Relaxed crystal structures

HfNI (R-3m), relaxed in HSE06+D3:
{"group": "R-3m", "cell": {"a": 3.654, "c": 30.714}, "sites": [["Hf", "6c", 0, 0, 0.1255], ["N", "6c", 0, 0, 0.1948], ["I", "6c", 0, 0, 0.388]]}

HfNI (Pmmn), relaxed in HSE06+D3:
{"group": "Pmmn", "origin": 2, "cell": {"a": 4.065, "b": 3.675, "c": 9.182}, "sites": [["Hf", "2b", 0.25, 0.75, 0.0913], ["N", "2a", 0.25, 0.25, 0.9723], ["I", "2a", 0.25, 0.25, 0.3383]]}

HfNBr (Pmmn), relaxed in HSE06+D3:
{"group": "Pmmn", "origin": 2, "cell": {"a": 4.081, "b": 3.543, "c": 8.482}, "sites": [["Hf", "2b", 0.25, 0.75, 0.1019], ["N", "2a", 0.25, 0.25, 0.9643], ["Br", "2a", 0.25, 0.25, 0.345]]}

HfPI (Pmmn), relaxed in HSE06+D3:
{"group": "Pmmn", "origin": 2, "cell": {"a": 5.093, "b": 3.815, "c": 8.338}, "sites": [["Hf", "2b", 0.25, 0.75, 0.1024], ["P", "2a", 0.25, 0.25, 0.8963], ["I", "2a", 0.25, 0.25, 0.3649]]}

HfSe2 (R-3m), relaxed in HSE06+D3:
{"group": "R-3m", "cell": {"a": 3.715, "c": 18.41}, "sites": [["Hf", "3a", 0, 0, 0], ["Se", "6c", 0, 0, 0.2483]]}

Hf2N2IBr (Pmm2), relaxed in HSE06+D3:
{"group": "Pmm2", "cell": {"a": 4.072, "b": 3.611, "c": 8.84}, "sites": [["Hf", "1b", 0, 0.5, 0.0963], ["Hf", "1c", 0.5, 0, 0.9036], ["N", "1a", 0, 0, 0.9683], ["N", "1d", 0.5, 0.5, 0.0314], ["I", "1a", 0, 0, 0.3536], ["Br", "1d", 0.5, 0.5, 0.6711]]}
